Relaxed structures: Cu(111) on Nb2O5(111) (B-type pentoxide structure)

The metal film is strained to fit the substrate, and the learned potential PET-MAD placed it. DFT then relaxed the substrate's upper half and the film's two nearest planes, with the rest of the film rigid.

The substrate's slab alone (24 Nb and 60 O atoms), relaxed in r2SCAN+rVV10:
84
Lattice="6.8354 0 0 -0.7719 14.7427 0 0 0 28.1838" pbc="T T F"
O 2.577 1.034 5.5
O 2.191 8.405 5.5
O -0.003 7.089 5.931
O -0.389 14.46 5.931
O 2.406 4.895 5.97
O 2.02 12.266 5.97
O 0.567 2.934 6.226
O 0.181 10.305 6.226
Nb 2.459 2.632 6.434
O 4.447 2.813 6.386
Nb 2.073 10.003 6.434
O 4.061 10.184 6.386
Nb 2.106 6.618 6.453
Nb 1.72 13.99 6.453
O 3.912 7.046 7.075
O 3.526 14.417 7.075
O 5.759 5.018 7.196
O 5.373 12.39 7.196
Nb 5.933 3.211 7.415
Nb 5.808 6.946 7.417
Nb 5.547 10.582 7.415
Nb 5.422 14.318 7.417
O 1.11 6.429 7.998
O 0.724 13.801 7.998
O 2.33 2.026 8.12
O 1.944 9.398 8.12
O 6.578 1.318 8.31
O 6.192 8.69 8.31
O 0.539 3.811 9.027
O 0.153 11.182 9.027
O 4.784 3.158 9.089
O 4.398 10.53 9.089
O 5.743 6.174 9.511
O 5.357 13.545 9.511
Nb 0.945 5.501 9.843
O 2.858 5.498 9.834
Nb 0.559 12.872 9.843
O 2.472 12.87 9.834
Nb 1.108 1.869 9.9
Nb 0.722 9.241 9.9
O 1.449 0.139 10.266
O 1.063 7.511 10.266
O 4.326 0.739 10.394
O 3.94 8.11 10.394
O 2.54 2.739 10.818
Nb 4.466 2.766 10.797
Nb 4.309 6.381 10.761
O 2.154 10.111 10.818
Nb 4.08 10.138 10.798
Nb 3.923 13.752 10.761
O 6.453 2.144 11.059
O 6.067 9.516 11.059
O 0.551 5.082 11.576
O 0.166 12.454 11.577
O 4.824 4.435 11.659
O 4.439 11.807 11.659
O 5.582 6.905 12.323
O 5.197 14.277 12.325
O 2.988 6.207 12.493
O 2.603 13.583 12.495
O 4.383 1.835 12.814
O 3.999 9.205 12.812
O 1.502 1.317 13.069
O 1.115 8.682 13.066
Nb 6.374 1.261 13.241
Nb 5.987 8.631 13.24
Nb 6.258 5.025 13.27
Nb 5.875 12.396 13.27
O 6.451 3.245 13.585
O 6.068 10.617 13.583
Nb 2.971 1.806 14.027
Nb 2.585 9.17 14.024
Nb 2.869 5.741 14.193
Nb 2.487 13.117 14.195
O 0.881 5.63 14.261
O 0.497 13 14.263
O 4.73 5.361 14.412
O 4.342 12.729 14.413
O 2.746 3.56 14.537
O 2.358 10.922 14.533
O 6.15 0.812 14.876
O 5.76 8.187 14.876
O 3.214 0.161 15.006
O 2.828 7.525 15.004

The substrate's slab alone (24 Nb and 60 O atoms), relaxed in r2SCAN+rVV10:
84
Lattice="6.8354 0 0 -0.7719 14.7427 0 0 0 28.1838" pbc="T T F"
O 2.577 1.034 5.5
O 2.191 8.405 5.5
O -0.003 7.089 5.931
O -0.389 14.46 5.931
O 2.406 4.895 5.97
O 2.02 12.266 5.97
O 0.567 2.934 6.226
O 0.181 10.305 6.226
Nb 2.459 2.632 6.434
O 4.447 2.813 6.386
Nb 2.073 10.003 6.434
O 4.061 10.184 6.386
Nb 2.106 6.618 6.453
Nb 1.72 13.99 6.453
O 3.912 7.046 7.075
O 3.526 14.417 7.075
O 5.759 5.018 7.196
O 5.373 12.39 7.196
Nb 5.933 3.211 7.415
Nb 5.808 6.946 7.417
Nb 5.547 10.582 7.415
Nb 5.422 14.318 7.417
O 1.11 6.429 7.998
O 0.724 13.801 7.998
O 2.33 2.026 8.12
O 1.944 9.398 8.12
O 6.578 1.318 8.31
O 6.192 8.69 8.31
O 0.539 3.811 9.027
O 0.153 11.182 9.027
O 4.784 3.158 9.089
O 4.398 10.53 9.089
O 5.743 6.174 9.511
O 5.357 13.545 9.511
Nb 0.945 5.501 9.843
O 2.858 5.498 9.834
Nb 0.559 12.872 9.843
O 2.472 12.87 9.834
Nb 1.108 1.869 9.9
Nb 0.722 9.241 9.9
O 1.449 0.139 10.266
O 1.063 7.511 10.266
O 4.326 0.739 10.394
O 3.94 8.11 10.394
O 2.508 2.763 10.799
Nb 4.433 2.79 10.805
Nb 4.301 6.391 10.778
O 2.122 10.134 10.799
Nb 4.047 10.161 10.805
Nb 3.915 13.762 10.778
O 6.468 2.093 11.146
O 6.082 9.465 11.146
O 4.844 4.451 11.64
O 0.597 5.1 11.578
O 4.458 11.823 11.64
O 0.211 12.471 11.578
O 5.647 6.942 12.351
O 5.261 14.313 12.351
O 3.058 6.23 12.551
O 2.672 13.601 12.551
O 4.264 1.844 12.651
O 3.878 9.215 12.651
Nb 6.413 1.336 13.232
Nb 6.027 8.707 13.232
Nb 6.306 5.068 13.257
Nb 5.92 12.44 13.257
O 6.466 3.256 13.471
O 6.08 10.627 13.471
O 1.468 1.226 13.579
O 1.082 8.597 13.579
Nb 3.279 1.651 14.197
Nb 2.94 5.636 14.238
Nb 2.893 9.023 14.197
Nb 2.554 13.007 14.238
O 0.944 5.466 14.293
O 0.558 12.837 14.293
O 4.829 5.341 14.443
O 4.443 12.713 14.443
O 5.387 1.184 14.714
O 2.982 3.377 14.685
O 5.001 8.555 14.714
O 2.596 10.748 14.685
O 2.814 7.244 15.16
O 2.428 14.615 15.16

The strained film alone (68 Cu atoms), relaxed in r2SCAN+rVV10:
68
Lattice="6.8354 0 0 -0.7719 14.7427 0 0 0 28.1838" pbc="T T F"
Cu 6.744 0.264 17.463
Cu 4.286 1.131 17.463
Cu 1.828 1.999 17.463
Cu 6.206 2.866 17.463
Cu 3.748 3.733 17.463
Cu 1.29 4.6 17.463
Cu 5.667 5.467 17.463
Cu 3.21 6.335 17.463
Cu 0.752 7.202 17.463
Cu 5.129 8.069 17.463
Cu 2.671 8.936 17.463
Cu 0.213 9.803 17.463
Cu 4.591 10.671 17.463
Cu 2.133 11.538 17.463
Cu -0.325 12.405 17.463
Cu 4.053 13.272 17.463
Cu 1.595 14.14 17.463
Cu 1.412 0.553 19.428
Cu 5.79 1.42 19.428
Cu 3.332 2.287 19.428
Cu 0.874 3.154 19.428
Cu 5.252 4.021 19.428
Cu 2.794 4.889 19.428
Cu 0.336 5.756 19.428
Cu 4.713 6.623 19.428
Cu 2.255 7.49 19.428
Cu -0.202 8.358 19.428
Cu 4.175 9.225 19.428
Cu 1.717 10.092 19.428
Cu 6.095 10.959 19.428
Cu 3.637 11.826 19.428
Cu 1.179 12.694 19.428
Cu 5.556 13.561 19.428
Cu 3.098 14.428 19.428
Cu 2.932 0.855 21.411
Cu 0.474 1.722 21.411
Cu 4.852 2.59 21.411
Cu 2.394 3.457 21.411
Cu -0.064 4.324 21.411
Cu 4.314 5.191 21.411
Cu 1.856 6.059 21.411
Cu 6.233 6.926 21.411
Cu 3.775 7.793 21.411
Cu 1.317 8.66 21.411
Cu 5.695 9.527 21.411
Cu 3.237 10.395 21.411
Cu 0.779 11.262 21.411
Cu 5.156 12.129 21.411
Cu 2.699 12.996 21.411
Cu 0.241 13.864 21.411
Cu 4.618 14.731 21.411
Cu 0.014 0.277 23.466
Cu 4.391 1.144 23.466
Cu 1.934 2.011 23.466
Cu 6.311 2.879 23.466
Cu 3.853 3.746 23.466
Cu 1.395 4.613 23.466
Cu 5.773 5.48 23.466
Cu 3.315 6.348 23.466
Cu 0.857 7.215 23.466
Cu 5.234 8.082 23.466
Cu 2.777 8.949 23.466
Cu 0.319 9.816 23.466
Cu 4.696 10.684 23.466
Cu 2.238 11.551 23.466
Cu -0.22 12.418 23.466
Cu 4.158 13.285 23.466
Cu 1.7 14.152 23.466
